Relaxed point defects in Rb6PbBr8 (R-3)

Each is one defect in a periodic cell, named by the atoms that it adds and removes. Nearby atoms may have rearranged, and its site needn't be the most stable one. Unless it was free, the lattice is the bulk crystal's, which may come from another functional.

Br in place of one Rb atom (Br33Pb4Rb23, charge +5, atomic moments summing to 0.8 μB), relaxed in r2SCAN+rVV10:
60
Lattice="0 11.502 6.6698 9.9611 -5.751 6.6698 9.9611 5.751 -6.6698" pbc="T T T"
Pb 9.966 5.743 -6.643
Rb 12.639 5.35 -1.694
Br 6.175 6.413 -1.742
Br 11.394 2.043 -1.616
Rb 8.123 3.539 -1.566
Br 15.157 2.791 -1.537
Br 12.612 8.816 -1.515
Rb 8.842 8.461 -1.439
Br 4.974 2.761 -0.154
Br 10.028 11.519 -0.23
Pb 10.026 0.013 0.018
Br 10.006 5.756 0.325
Br 2.298 -0.134 1.551
Br 12.49 -0.012 1.569
Rb 15.939 0.136 1.623
Br 8.885 2.148 1.597
Rb 2.172 3.335 1.604
Rb 12.085 3.4 1.639
Rb 16.925 5.119 1.631
Rb 6.718 5.153 1.562
Br 3.41 6.458 1.602
Br 13.785 6.785 1.632
Br 13.905 10.69 1.587
Rb 7.086 11.858 1.609
Br 8.825 15.306 1.611
Rb 10.834 8.797 1.715
Rb 11.879 13.649 1.677
Rb 6.104 0.064 1.761
Br 18.924 1.894 1.752
Br 7.363 8.498 1.784
Rb 12.979 -0.533 4.946
Rb 8.983 2.847 4.936
Br 16.187 4.928 4.907
Br 12.377 2.888 4.955
Rb 3.124 6.562 4.968
Rb 13.966 11.061 5.023
Rb 4.122 11.318 5.05
Br 7.677 11.608 5.032
Br 11.119 -3.897 5.139
Br 6.156 4.912 5.133
Rb 17.77 7.992 5.071
Rb 7.843 8.173 5.127
Br 11.109 9.35 5.067
Br 1.066 9.492 5.117
Br 5.985 0.974 5.216
Rb 13.06 6.305 5.17
Br 17.651 11.476 5.224
Br 7.529 -1.898 5.301
Br 9.619 -0.521 5.874
Br 9.864 5.811 6.527
Pb 14.877 2.838 6.666
Pb 4.963 2.976 6.674
Br 4.98 8.638 6.979
Br 15.04 8.592 6.989
Br 7.262 2.91 8.267
Rb 10.982 3.188 8.259
Rb 11.894 7.977 8.332
Br 13.75 5.034 8.408
Br 8.898 9.61 8.407
Rb 7.203 6.563 8.574

Br in place of one Rb atom (Br33Pb4Rb23, charge -1, atomic moments summing to 0.8 μB), relaxed in r2SCAN+rVV10:
60
Lattice="0 11.502 6.6698 9.9611 -5.751 6.6698 9.9611 5.751 -6.6698" pbc="T T T"
Br 11.226 2.112 -1.847
Br 6.148 6.398 -1.805
Rb 8.09 3.46 -1.686
Rb 12.846 5.235 -1.653
Rb 8.9 8.513 -1.68
Br 12.405 8.653 -1.738
Br 4.99 2.829 -0.193
Br 14.803 2.789 -0.221
Br 9.926 11.476 -0.173
Br 9.937 5.736 0.104
Rb 16.852 4.962 1.27
Rb 15.953 0.096 1.485
Rb 11.984 3.31 1.534
Rb 6.84 5.121 1.515
Rb 11.006 8.703 1.511
Rb 7.003 11.97 1.49
Rb 11.799 13.804 1.49
Rb 6.015 0.029 1.58
Br 8.738 2.161 1.639
Rb 2.06 3.286 1.574
Br 3.696 6.463 1.595
Br 7.469 8.55 1.62
Br 8.608 15.07 1.609
Br 2.473 -0.097 1.658
Br 12.407 -0.126 1.662
Br 18.733 2.072 1.716
Br 13.661 6.463 1.658
Br 13.688 10.867 1.654
Br 16.189 4.946 4.805
Br 7.428 11.552 4.845
Br 11.268 -3.627 4.91
Br 6.081 0.771 4.883
Br 12.397 2.875 4.903
Br 6.25 5.008 4.873
Rb 3.053 6.32 4.947
Rb 17.813 8.066 4.917
Br 1.175 9.293 4.907
Br 11.12 9.251 4.855
Br 17.357 11.459 4.908
Rb 12.878 -0.561 5.001
Rb 8.877 2.735 5.001
Rb 13.043 6.306 5.011
Rb 7.844 8.125 4.999
Rb 13.854 11.341 5.015
Rb 3.911 11.363 5.046
Br 9.923 5.708 6.435
Pb 4.953 2.876 6.613
Pb 14.933 2.851 6.567
Pb 9.922 11.451 6.584
Br 4.941 8.586 6.719
Br 10.024 -0.009 6.782
Br 14.886 8.574 6.761
Br 7.462 2.799 8.241
Rb 11.76 7.978 8.216
Br 8.654 9.365 8.238
Rb 10.988 2.995 8.254
Br 13.738 5.028 8.332
Rb 7.035 6.272 8.268
Br 9.947 -0.023 9.833
Pb 9.871 5.802 13.204

Br in place of one Pb atom (Br33Pb3Rb24, charge +1), relaxed in r2SCAN+rVV10:
60
Lattice="0 11.502 6.6698 9.9611 -5.751 6.6698 9.9611 5.751 -6.6698" pbc="T T T"
Br 11.197 2.087 -1.774
Br 6.18 6.433 -1.701
Rb 8.069 3.494 -1.612
Rb 12.788 5.276 -1.553
Br 12.471 8.693 -1.63
Rb 8.913 8.535 -1.477
Br 4.878 2.805 -0.298
Br 14.849 2.934 -0.182
Pb 4.979 8.613 0.004
Pb 14.941 8.623 0.009
Br 9.954 11.533 -0.046
Br 9.95 17.234 0.016
Br 9.927 5.749 0.23
Rb 11.918 13.833 1.511
Br 8.888 15.501 1.544
Rb 6.069 0.115 1.585
Rb 16.024 0.297 1.565
Rb 2.002 3.248 1.616
Rb 12.006 3.358 1.59
Rb 6.777 5.089 1.571
Rb 16.743 5.208 1.624
Rb 7.034 11.922 1.62
Br 12.441 -0.073 1.704
Br 8.76 2.187 1.664
Br 3.658 6.442 1.664
Br 13.62 6.58 1.708
Rb 10.957 8.776 1.658
Br 13.804 10.769 1.688
Br 2.705 -0.107 1.814
Br 7.424 8.508 1.764
Br 18.611 2.47 1.903
Br 1.306 9.019 4.777
Br 12.495 2.969 4.918
Br 17.217 11.587 4.872
Br 6.114 0.729 4.993
Rb 8.965 2.715 5.028
Br 6.304 4.912 4.979
Br 16.259 5.032 5.013
Br 11.167 9.294 5.021
Br 7.49 11.555 4.978
Rb 12.885 -0.445 5.065
Rb 3.179 6.284 5.053
Rb 13.141 6.39 5.11
Rb 7.923 8.125 5.091
Rb 17.918 8.236 5.066
Rb 3.894 11.189 5.117
Rb 13.859 11.365 5.098
Br 11.021 -4.043 5.156
Rb 8.002 -2.348 5.168
Br 9.997 5.734 6.458
Br 9.964 -0.05 6.724
Pb 9.966 11.493 6.675
Br 5.075 8.556 6.86
Br 15.041 8.671 6.982
Rb 11.005 2.942 8.155
Rb 7.134 6.218 8.242
Br 7.449 2.8 8.315
Rb 11.856 7.985 8.3
Br 13.74 5.044 8.381
Br 8.732 9.396 8.458

Br in place of one Pb atom (Br33Pb3Rb24, charge -1), relaxed in r2SCAN+rVV10:
60
Lattice="0 11.502 6.6698 9.9611 -5.751 6.6698 9.9611 5.751 -6.6698" pbc="T T T"
Br 10.098 4.773 -4.725
Br 11.228 2.121 -1.82
Br 12.432 8.713 -1.772
Br 6.21 6.397 -1.718
Rb 8.081 3.463 -1.567
Rb 12.791 5.347 -1.556
Rb 8.923 8.538 -1.549
Br 14.864 3.048 -0.318
Br 5.001 2.805 -0.102
Br 9.933 11.509 -0.045
Br 9.926 5.746 0.213
Rb 1.92 3.27 1.426
Rb 15.965 0.543 1.51
Rb 12.038 3.379 1.535
Rb 16.81 5.258 1.523
Rb 12.005 13.695 1.46
Br 12.473 -0.014 1.644
Rb 6.09 0.064 1.571
Rb 6.811 5.092 1.585
Br 3.68 6.455 1.616
Rb 11.006 8.756 1.582
Rb 7.003 11.813 1.589
Br 8.805 2.181 1.674
Br 13.618 6.548 1.727
Br 7.463 8.468 1.74
Br 13.792 10.784 1.697
Br 7.908 15.12 1.712
Br 2.65 -0.027 1.826
Br 18.62 2.501 1.872
Br 11.4 -3.502 4.82
Br 6.173 0.717 4.892
Br 12.503 2.968 4.871
Br 6.335 5.009 4.933
Br 16.26 5.035 4.948
Br 1.263 9.076 4.866
Br 11.183 9.284 4.924
Br 7.457 11.555 4.941
Br 17.23 11.565 4.905
Rb 12.911 -0.501 5.009
Rb 8.951 2.762 5.018
Rb 3.15 6.311 4.991
Rb 17.933 8.301 5.041
Rb 13.133 6.37 5.097
Rb 7.928 8.143 5.079
Rb 3.705 11.342 5.106
Rb 13.899 11.391 5.066
Rb 8.249 -2.496 5.169
Br 10 5.749 6.432
Pb 14.948 2.847 6.628
Pb 5.001 2.878 6.605
Pb 9.972 11.496 6.62
Br 9.98 0.071 6.695
Br 5.06 8.614 6.773
Br 14.973 8.626 6.943
Rb 11.007 2.982 8.228
Rb 11.84 8.025 8.249
Br 7.481 2.855 8.309
Rb 7.113 6.249 8.288
Br 13.746 5.02 8.357
Br 8.71 9.396 8.368

Br in place of one Pb atom (Br33Pb3Rb24, charge -3), relaxed in r2SCAN+rVV10:
60
Lattice="0 11.502 6.6698 9.9611 -5.751 6.6698 9.9611 5.751 -6.6698" pbc="T T T"
Br 9.954 5.745 -6.641
Br 11.204 2.195 -1.679
Br 6.268 6.441 -1.676
Br 12.419 8.578 -1.672
Rb 8.032 3.443 -1.361
Rb 12.927 5.215 -1.344
Rb 8.936 8.559 -1.343
Br 4.994 2.795 0.011
Br 14.986 2.918 0.047
Pb 4.977 8.613 0.009
Pb 14.943 8.624 0.006
Br 9.899 11.499 0.03
Br 9.962 5.739 0.408
Rb 16.65 0.195 1.348
Rb 1.803 2.707 1.334
Rb 11.433 14.295 1.326
Rb 6.177 -0.01 1.583
Rb 12.072 3.3 1.621
Rb 6.784 5.119 1.61
Rb 16.833 5.353 1.607
Rb 11.021 8.791 1.62
Rb 6.874 11.888 1.596
Br 12.468 -0.05 1.683
Br 3.691 6.469 1.678
Br 13.729 10.811 1.677
Br 8.821 2.167 1.781
Br 13.628 6.553 1.797
Br 7.427 8.505 1.792
Br 3.073 -0.234 2.203
Br 18.564 2.766 2.207
Br 8.255 14.684 2.188
Br 11.652 -3.202 4.485
Br 1.346 8.731 4.486
Br 16.858 11.709 4.489
Br 12.486 2.965 4.893
Br 6.295 4.942 4.888
Br 11.11 9.314 4.892
Br 6.192 0.686 5.002
Br 16.225 5.001 5.007
Br 7.489 11.535 4.991
Rb 13.04 -0.416 5.087
Rb 8.901 2.695 5.056
Rb 3.085 6.141 5.076
Rb 13.133 6.345 5.069
Rb 7.857 8.182 5.062
Rb 13.754 11.49 5.089
Rb 8.485 -2.816 5.371
Rb 18.113 8.77 5.363
Rb 3.246 11.299 5.36
Br 9.961 5.742 6.276
Br 4.94 8.575 6.629
Br 10.016 -0.015 6.651
Br 14.922 8.672 6.657
Pb 9.972 11.495 6.671
Rb 10.978 2.916 8.034
Rb 6.999 6.28 8.035
Rb 11.896 8.04 8.035
Br 8.731 9.295 8.346
Br 7.502 2.915 8.356
Br 13.649 5.026 8.359

Br in place of one Pb atom (Br33Pb3Rb24, charge -2, atomic moments summing to 0.8 μB), relaxed in r2SCAN+rVV10:
60
Lattice="0 11.502 6.6698 9.9611 -5.751 6.6698 9.9611 5.751 -6.6698" pbc="T T T"
Br 9.949 5.228 -3.772
Br 11.285 2.045 -1.754
Br 12.42 8.716 -1.76
Br 6.183 6.386 -1.736
Rb 12.768 5.301 -1.6
Rb 8.946 8.376 -1.618
Rb 8.161 3.45 -1.466
Br 14.922 3 -0.26
Br 5.067 2.833 -0.169
Br 9.873 11.498 -0.14
Br 9.965 5.736 0.426
Rb 16.259 0.359 1.445
Rb 1.958 3.135 1.404
Rb 11.613 14.113 1.438
Rb 6.233 0.063 1.542
Rb 12.123 3.319 1.543
Rb 16.766 5.337 1.508
Rb 6.922 11.765 1.531
Br 12.586 -0.076 1.62
Rb 6.796 5.076 1.589
Br 3.645 6.414 1.642
Rb 10.971 8.823 1.558
Br 13.686 10.899 1.632
Br 8.9 2.153 1.727
Br 13.593 6.576 1.696
Br 7.434 8.444 1.709
Br 3.026 -0.001 1.822
Br 18.6 2.703 1.8
Br 8.013 14.795 1.893
Br 11.406 -3.493 4.762
Br 1.229 9.167 4.789
Br 17.276 11.613 4.812
Br 6.146 0.762 4.915
Br 12.452 2.915 4.875
Br 16.221 4.924 4.909
Br 6.273 5.032 4.909
Br 11.172 9.264 4.895
Br 7.544 11.531 4.92
Rb 12.926 -0.524 4.998
Rb 8.901 2.786 5.035
Rb 13.074 6.29 5.021
Rb 3.054 6.351 5.027
Rb 13.937 11.388 5.007
Rb 8.251 -2.44 5.13
Rb 7.896 8.144 5.05
Rb 17.926 8.35 5.106
Rb 3.741 11.373 5.132
Br 9.962 5.741 6.416
Br 9.993 0.093 6.646
Pb 14.918 2.8 6.61
Pb 4.942 2.926 6.618
Pb 10.044 11.453 6.629
Br 5.007 8.601 6.726
Br 14.898 8.559 6.664
Rb 10.973 2.962 8.202
Rb 7.035 6.267 8.223
Rb 11.886 7.994 8.195
Br 7.451 2.893 8.339
Br 13.695 4.988 8.341
Br 8.744 9.309 8.348

Rb in place of one Br atom (Br31Pb4Rb25, charge +2), relaxed in r2SCAN+rVV10:
60
Lattice="0 11.502 6.6698 9.9611 -5.751 6.6698 9.9611 5.751 -6.6698" pbc="T T T"
Rb 9.952 5.994 -2.954
Br 6.434 6.527 -1.859
Br 11.26 2.363 -1.777
Br 12.347 8.627 -1.741
Rb 8.017 3.36 -1.537
Rb 13.173 5.274 -1.538
Rb 8.835 8.938 -1.487
Br 14.992 2.844 -0.201
Br 5.013 2.901 -0.206
Br 9.98 11.725 -0.179
Pb 9.976 0.072 -0.062
Br 9.954 5.839 0.297
Rb 16.014 0.17 1.476
Rb 6.786 5.28 1.517
Br 12.48 0.011 1.631
Rb 6.067 0.15 1.562
Br 18.858 2.612 1.599
Rb 2.299 3.341 1.599
Rb 12.027 3.395 1.57
Rb 16.599 5.151 1.626
Br 3.431 6.548 1.554
Rb 10.969 8.867 1.572
Br 13.789 10.821 1.626
Rb 7.064 12.118 1.57
Rb 11.897 13.835 1.569
Br 8.688 15.255 1.637
Br 2.572 -0.037 1.668
Br 8.755 2.258 1.671
Br 13.597 6.59 1.673
Br 7.389 8.685 1.662
Br 17.483 11.622 4.841
Br 11.306 -3.391 4.935
Rb 8.03 -2.283 4.914
Rb 13.171 -0.429 4.891
Rb 8.9 3.054 4.918
Br 6.194 5.065 4.854
Br 11.129 9.404 4.898
Br 1.186 9.457 4.913
Br 7.476 11.573 4.898
Br 6.402 0.71 4.966
Br 12.345 2.928 4.952
Br 16.117 5.143 4.956
Rb 3.094 6.424 4.999
Rb 12.999 6.459 5.02
Rb 7.855 8.214 5.002
Rb 17.798 8.241 4.987
Rb 3.997 11.433 5.002
Rb 13.87 11.433 4.987
Br 9.938 5.901 6.435
Pb 4.992 2.919 6.613
Pb 14.893 2.966 6.613
Br 4.976 8.68 6.78
Br 14.945 8.712 6.78
Br 7.591 2.724 8.217
Rb 10.995 3.303 8.244
Rb 7.047 6.271 8.153
Rb 11.847 8.122 8.206
Br 13.798 5.135 8.296
Br 8.695 9.452 8.287
Pb 10.006 5.885 13.122

Rb in place of one Br atom (Br31Pb4Rb25, charge +1, atomic moments summing to 0.4 μB), loosely relaxed in r2SCAN+rVV10:
60
Lattice="0 11.502 6.6698 9.9611 -5.751 6.6698 9.9611 5.751 -6.6698" pbc="T T T"
Rb 9.762 6.359 -3.271
Br 6.424 6.593 -1.937
Br 11.288 2.221 -1.795
Br 12.358 8.62 -1.744
Rb 8.099 3.36 -1.627
Rb 13.075 5.248 -1.591
Rb 8.832 9.036 -1.4
Br 5.09 2.851 -0.344
Br 14.959 2.876 -0.145
Pb 9.955 0.045 -0.029
Br 9.943 5.851 0.024
Br 9.966 11.675 0.09
Rb 16.057 0.155 1.408
Rb 6.821 5.248 1.439
Rb 6.059 0.131 1.547
Rb 11.981 3.408 1.518
Br 3.54 6.511 1.498
Rb 11.903 13.896 1.51
Br 12.495 0.017 1.613
Br 8.743 2.293 1.649
Rb 2.456 3.305 1.555
Rb 10.924 8.833 1.625
Br 13.784 10.794 1.634
Br 2.586 -0.044 1.705
Rb 16.412 5.283 1.696
Br 13.444 6.61 1.667
Br 7.351 8.643 1.715
Rb 6.995 12.125 1.651
Br 8.697 15.205 1.672
Br 19.119 3.566 1.9
Br 1.337 8.964 4.703
Br 6.221 5.004 4.819
Br 17.404 11.618 4.812
Br 11.341 -3.325 4.944
Rb 13.198 -0.445 4.863
Br 12.375 2.925 4.882
Rb 8.897 2.967 4.938
Br 11.126 9.385 4.949
Br 7.456 11.533 4.943
Br 6.337 0.68 4.961
Br 16.122 5.226 5.042
Rb 3.117 6.244 5.004
Rb 12.998 6.462 5.043
Rb 7.858 8.187 5.049
Rb 17.945 8.247 5.039
Rb 3.827 11.289 5.028
Rb 13.882 11.423 4.983
Rb 8.105 -2.292 5.16
Br 9.943 5.858 6.428
Pb 4.967 2.906 6.604
Pb 14.899 2.974 6.601
Br 5.011 8.618 6.816
Br 14.948 8.709 6.782
Rb 10.992 3.152 8.13
Br 7.546 2.758 8.232
Rb 7.073 6.249 8.173
Rb 11.837 8.104 8.239
Br 13.751 5.11 8.287
Br 8.695 9.456 8.419
Pb 9.958 5.943 13.111

Rb in place of one Pb atom (Br32Pb3Rb25, charge -1), relaxed in r2SCAN+rVV10:
60
Lattice="0 11.502 6.6698 9.9611 -5.751 6.6698 9.9611 5.751 -6.6698" pbc="T T T"
Br 11.256 2.136 -1.717
Br 6.182 6.442 -1.716
Br 12.446 8.682 -1.716
Rb 8.093 3.468 -1.545
Rb 12.873 5.278 -1.544
Rb 8.918 8.513 -1.544
Br 5.013 2.876 -0.136
Br 14.927 2.905 -0.136
Br 9.946 11.478 -0.134
Rb 0.001 0.003 0
Pb 9.962 0.001 -0.001
Pb 4.981 8.628 -0.001
Br 9.961 5.753 0.209
Rb 6.065 0.111 1.602
Rb 16.057 0.135 1.551
Rb 2.049 3.285 1.551
Rb 12.049 3.356 1.586
Rb 6.842 5.142 1.586
Rb 16.796 5.2 1.603
Rb 10.993 8.76 1.587
Rb 7.025 11.949 1.603
Rb 11.781 13.842 1.551
Br 12.473 -0.049 1.698
Br 8.798 2.2 1.737
Br 3.684 6.483 1.697
Br 13.62 6.52 1.738
Br 7.465 8.536 1.736
Br 13.731 10.83 1.699
Br 2.703 -0.086 1.835
Br 18.65 2.387 1.834
Br 8.535 14.96 1.834
Br 11.389 -3.453 4.834
Br 1.276 9.12 4.834
Br 17.221 11.594 4.834
Br 12.459 2.969 4.932
Br 6.303 4.983 4.932
Br 11.125 9.304 4.932
Br 6.192 0.675 4.97
Br 16.242 5.024 4.972
Br 7.45 11.554 4.97
Rb 8.143 -2.332 5.117
Rb 12.9 -0.442 5.066
Rb 8.929 2.745 5.083
Rb 3.127 6.306 5.066
Rb 13.082 6.363 5.083
Rb 7.873 8.15 5.083
Rb 17.877 8.223 5.119
Rb 3.868 11.373 5.116
Rb 13.858 11.395 5.067
Br 9.961 5.752 6.46
Pb 4.981 2.876 6.67
Br 9.978 0.029 6.804
Br 4.996 8.601 6.805
Br 14.912 8.63 6.804
Rb 11.007 2.993 8.213
Rb 7.049 6.228 8.212
Rb 11.83 8.037 8.212
Br 7.477 2.824 8.387
Br 13.743 5.064 8.383
Br 8.667 9.369 8.385

Pb in place of one Br atom (Br31Pb5Rb24, charge +1), loosely relaxed in r2SCAN+rVV10:
60
Lattice="0 11.502 6.6698 9.9611 -5.751 6.6698 9.9611 5.751 -6.6698" pbc="T T T"
Br 6.257 6.487 -1.766
Br 11.572 2.226 -1.689
Br 12.379 8.748 -1.663
Rb 8.304 3.488 -1.589
Rb 12.77 5.411 -1.638
Rb 8.875 8.677 -1.273
Br 5.123 2.878 -0.417
Br 9.949 11.57 -0.002
Br 9.971 5.797 0.234
Br 15.863 2.627 0.619
Rb 6.019 0.169 1.517
Rb 6.843 5.181 1.497
Rb 11.82 13.896 1.524
Rb 12.093 3.334 1.606
Rb 7.025 12.048 1.621
Br 12.432 -0.088 1.729
Br 2.37 0.017 1.708
Br 8.797 2.207 1.701
Rb 2.615 3.268 1.685
Br 3.596 6.484 1.656
Br 13.506 6.539 1.657
Rb 10.956 8.821 1.68
Br 13.779 10.811 1.669
Br 8.696 15.269 1.726
Rb 15.745 -0.483 1.826
Pb 18.505 2.332 1.782
Br 7.337 8.593 1.768
Rb 16.624 5.536 1.874
Rb 8.076 -2.286 4.762
Br 6.214 4.957 4.845
Br 1.309 9.086 4.754
Br 17.329 11.602 4.785
Br 11.287 -3.503 4.867
Br 7.507 11.596 4.919
Br 6.146 0.57 4.983
Rb 8.836 2.788 5.006
Br 12.316 2.843 4.952
Rb 12.978 6.266 5.005
Rb 7.827 8.181 5.032
Br 11.147 9.314 4.951
Rb 3.831 11.319 5.044
Rb 13.944 11.281 5.035
Rb 12.896 -0.495 5.091
Br 16.205 5.07 5.082
Rb 3.105 6.366 5.072
Rb 17.975 8.224 5.079
Br 9.905 5.755 6.376
Pb 4.939 2.928 6.642
Br 14.899 8.488 6.644
Pb 9.993 11.541 6.581
Pb 14.9 2.901 6.663
Br 4.984 8.666 6.874
Br 9.708 -0.957 7.425
Rb 7.051 6.271 8.141
Rb 10.995 3.068 8.209
Rb 11.804 7.993 8.184
Br 8.682 9.434 8.205
Br 7.541 2.931 8.285
Br 13.729 5.071 8.342
Pb 9.85 5.906 13.137

Pb in place of one Br atom (Br31Pb5Rb24, charge +3), relaxed in r2SCAN+rVV10:
60
Lattice="0 11.502 6.6698 9.9611 -5.751 6.6698 9.9611 5.751 -6.6698" pbc="T T T"
Br 8.846 4.032 -4.566
Pb 9.766 6.359 -3.074
Br 6.866 6.651 -2.085
Br 12.071 8.581 -1.788
Br 11.35 2.078 -1.666
Rb 8.027 3.104 -1.491
Rb 13.256 5.011 -1.546
Rb 8.834 9.389 -1.446
Br 10.072 5.597 -0.458
Br 4.957 2.938 -0.354
Pb 14.838 8.657 -0.078
Br 15.163 2.707 -0.029
Br 9.94 11.991 0.047
Rb 6.062 0.197 1.523
Rb 6.878 5.174 1.493
Rb 15.784 -0.115 1.59
Rb 12.14 3.211 1.589
Rb 2.387 3.44 1.627
Rb 16.551 5.282 1.576
Br 13.386 6.508 1.609
Br 7.543 8.553 1.601
Rb 10.964 8.971 1.638
Br 13.748 10.861 1.636
Rb 6.973 11.987 1.64
Br 8.82 2.282 1.719
Br 3.731 6.56 1.651
Rb 11.997 13.892 1.749
Br 12.394 -0.192 1.759
Br 2.366 0.047 1.922
Br 6.166 4.942 4.841
Br 11.282 -3.604 4.929
Rb 8.085 -2.169 4.949
Br 6.22 0.727 4.899
Br 16.024 5.203 4.905
Rb 17.694 8.209 4.922
Br 1.132 9.472 4.888
Rb 4.031 11.389 4.931
Br 7.465 11.393 4.912
Br 17.47 11.6 4.943
Br 12.425 2.898 4.952
Rb 12.889 6.352 5.001
Rb 7.827 8.05 5.024
Br 11.097 9.283 4.984
Rb 13.883 11.266 5.038
Rb 12.695 -0.441 5.104
Rb 8.898 2.746 5.068
Rb 3.094 6.421 5.058
Br 9.882 5.68 6.511
Pb 14.935 2.905 6.582
Pb 9.959 11.426 6.686
Br 14.926 8.529 6.835
Br 4.924 8.73 6.811
Br 9.839 -0.308 7.226
Rb 10.916 2.907 8.188
Rb 7 6.278 8.201
Rb 11.777 7.923 8.209
Br 7.303 2.853 8.256
Br 13.741 4.906 8.278
Br 8.626 9.342 8.342
Pb 10.004 5.795 13.014

Pb in place of one Br atom (Br31Pb5Rb24, charge -1), loosely relaxed in r2SCAN+rVV10:
60
Lattice="0 11.502 6.6698 9.9611 -5.751 6.6698 9.9611 5.751 -6.6698" pbc="T T T"
Br 11.221 2.103 -1.785
Br 6.241 6.491 -1.788
Rb 8.163 3.513 -1.593
Rb 12.756 5.298 -1.571
Br 12.448 8.68 -1.529
Rb 8.927 8.655 -1.323
Br 5.125 2.811 -0.324
Br 14.767 2.924 -0.224
Pb 14.941 8.597 0.061
Br 9.925 11.562 0.065
Br 9.925 5.79 0.267
Rb 15.951 0.225 1.445
Rb 6.15 0.048 1.52
Rb 6.853 5.14 1.543
Rb 11.77 13.983 1.46
Rb 11.984 3.352 1.601
Rb 16.558 5.201 1.629
Br 12.44 -0.069 1.73
Br 8.784 2.193 1.743
Br 3.72 6.456 1.668
Rb 10.959 8.81 1.682
Br 13.753 10.817 1.691
Rb 6.99 12.113 1.652
Br 2.874 -0.13 1.828
Pb 18.918 2.551 1.848
Rb 2.566 3.197 1.768
Br 13.499 6.533 1.778
Br 7.386 8.591 1.784
Br 8.589 15.338 1.816
Br 1.327 8.976 4.709
Br 11.308 -3.491 4.828
Br 17.198 11.558 4.76
Rb 7.898 -2.402 4.927
Br 6.128 0.651 4.935
Br 12.413 2.851 4.933
Br 6.309 4.874 4.888
Br 7.498 11.523 4.941
Br 11.144 9.265 4.991
Rb 13.838 11.389 5.032
Rb 12.921 -0.536 5.098
Rb 8.921 2.565 5.127
Br 16.233 5.094 5.052
Rb 3.142 6.253 5.087
Rb 13.074 6.323 5.119
Rb 7.894 8.093 5.07
Rb 3.756 11.272 5.12
Rb 17.981 8.327 5.174
Br 9.973 5.655 6.41
Pb 14.959 2.892 6.646
Pb 9.973 11.497 6.644
Pb 10.005 -5.392 6.758
Br 5.044 8.537 6.78
Br 14.909 8.66 6.814
Br 9.909 -0.527 7.058
Rb 11.013 2.85 8.165
Rb 7.088 6.135 8.161
Rb 11.835 7.983 8.217
Br 8.708 9.31 8.307
Br 7.563 2.716 8.387
Br 13.731 5.035 8.364

Pb in place of one Br atom (Br31Pb5Rb24, charge -3), loosely relaxed in r2SCAN+rVV10:
60
Lattice="0 11.502 6.6698 9.9611 -5.751 6.6698 9.9611 5.751 -6.6698" pbc="T T T"
Pb 9.853 6.012 -5.995
Br 11.225 2.175 -1.765
Rb 8.16 3.62 -1.553
Br 6.167 6.476 -1.627
Br 12.476 8.666 -1.625
Rb 12.802 5.311 -1.525
Rb 8.928 8.564 -1.294
Br 5.143 2.832 -0.196
Br 14.88 2.948 -0.204
Br 9.922 11.506 0.04
Br 9.975 5.759 0.461
Rb 11.527 14.208 1.398
Rb 16.012 0.029 1.463
Rb 2.239 3.213 1.531
Rb 6.236 0.064 1.554
Rb 12.108 3.329 1.571
Rb 6.801 5.11 1.592
Rb 16.834 5.229 1.581
Rb 11.037 8.797 1.625
Rb 6.859 11.824 1.594
Br 12.473 -0.046 1.65
Br 8.861 2.21 1.716
Br 3.672 6.447 1.703
Br 13.744 10.828 1.673
Br 13.632 6.52 1.755
Br 7.396 8.481 1.821
Br 3.109 -0.1 1.986
Br 8.191 14.656 1.981
Pb 18.727 2.344 2.073
Br 11.545 -3.347 4.609
Br 1.321 8.919 4.618
Br 17.082 11.598 4.65
Br 12.468 2.953 4.879
Br 6.289 4.969 4.901
Br 11.126 9.311 4.894
Rb 12.953 -0.46 5.031
Br 6.189 0.699 4.95
Rb 8.903 2.743 5.029
Br 16.199 5.016 5.014
Rb 13.069 6.315 5.038
Br 7.495 11.545 4.955
Rb 13.838 11.478 4.991
Rb 8.282 -2.533 5.111
Rb 3.082 6.244 5.098
Rb 7.869 8.158 5.082
Rb 3.544 11.332 5.246
Rb 18.014 8.46 5.252
Br 9.955 5.739 6.346
Br 10.011 0.055 6.6
Br 14.839 8.614 6.602
Pb 9.974 11.518 6.604
Pb 5.008 2.856 6.687
Pb 14.912 2.866 6.674
Br 4.995 8.562 6.719
Rb 10.979 2.917 8.112
Rb 7.04 6.224 8.141
Rb 11.871 8.031 8.107
Br 8.736 9.324 8.304
Br 7.537 2.841 8.391
Br 13.615 5.058 8.389

Pb in place of one Br atom (Br31Pb5Rb24, charge +2, atomic moments summing to 0.5 μB), relaxed in r2SCAN+rVV10:
60
Lattice="0 11.502 6.6698 9.9611 -5.751 6.6698 9.9611 5.751 -6.6698" pbc="T T T"
Rb 12.704 5.477 -1.684
Br 6.279 6.668 -1.724
Br 11.634 2.242 -1.622
Rb 8.42 3.524 -1.613
Br 12.384 8.807 -1.649
Rb 8.931 8.874 -1.423
Br 5.163 3.015 -0.7
Pb 9.987 0.053 -0.048
Br 9.968 11.702 -0.017
Br 9.925 5.929 0.146
Br 16.061 1.961 0.921
Rb 6.824 5.293 1.439
Rb 6.017 0.21 1.469
Br 2.318 0.053 1.621
Br 8.704 2.298 1.644
Rb 11.949 3.411 1.633
Br 13.462 6.54 1.603
Rb 7.034 12.065 1.559
Rb 11.87 13.881 1.633
Br 8.646 15.382 1.628
Rb 2.882 3.301 1.732
Rb 16.466 5.26 1.669
Br 3.516 6.602 1.663
Br 7.358 8.681 1.701
Rb 10.939 8.891 1.659
Br 13.812 10.798 1.712
Br 12.375 -0.031 1.79
Pb 18.608 1.361 2.032
Rb 15.431 -1.123 2.502
Br 17.581 11.583 4.522
Br 6.135 4.973 4.765
Br 1.289 9.22 4.817
Br 11.36 -3.395 4.88
Rb 8.777 2.89 4.932
Rb 12.963 6.358 4.949
Rb 17.879 8.171 4.948
Br 7.545 11.668 4.87
Rb 8.112 -2.296 4.976
Br 6.117 0.498 4.951
Br 12.265 2.956 4.97
Br 16.171 5.102 4.969
Rb 7.837 8.267 4.994
Br 11.19 9.427 4.958
Rb 3.99 11.393 4.968
Rb 3.083 6.404 5.079
Rb 12.825 -0.312 5.158
Rb 14.115 11.374 5.152
Br 9.876 5.839 6.291
Pb 4.928 2.924 6.641
Br 14.914 8.507 6.595
Pb 14.884 3.011 6.658
Br 4.951 8.721 6.811
Rb 7.011 6.253 7.976
Rb 11.733 8.049 8.132
Br 7.574 2.729 8.192
Rb 10.968 3.251 8.192
Br 9.597 -1.657 8.303
Br 13.704 5.207 8.331
Br 8.632 9.479 8.295
Pb 10.056 5.799 12.798
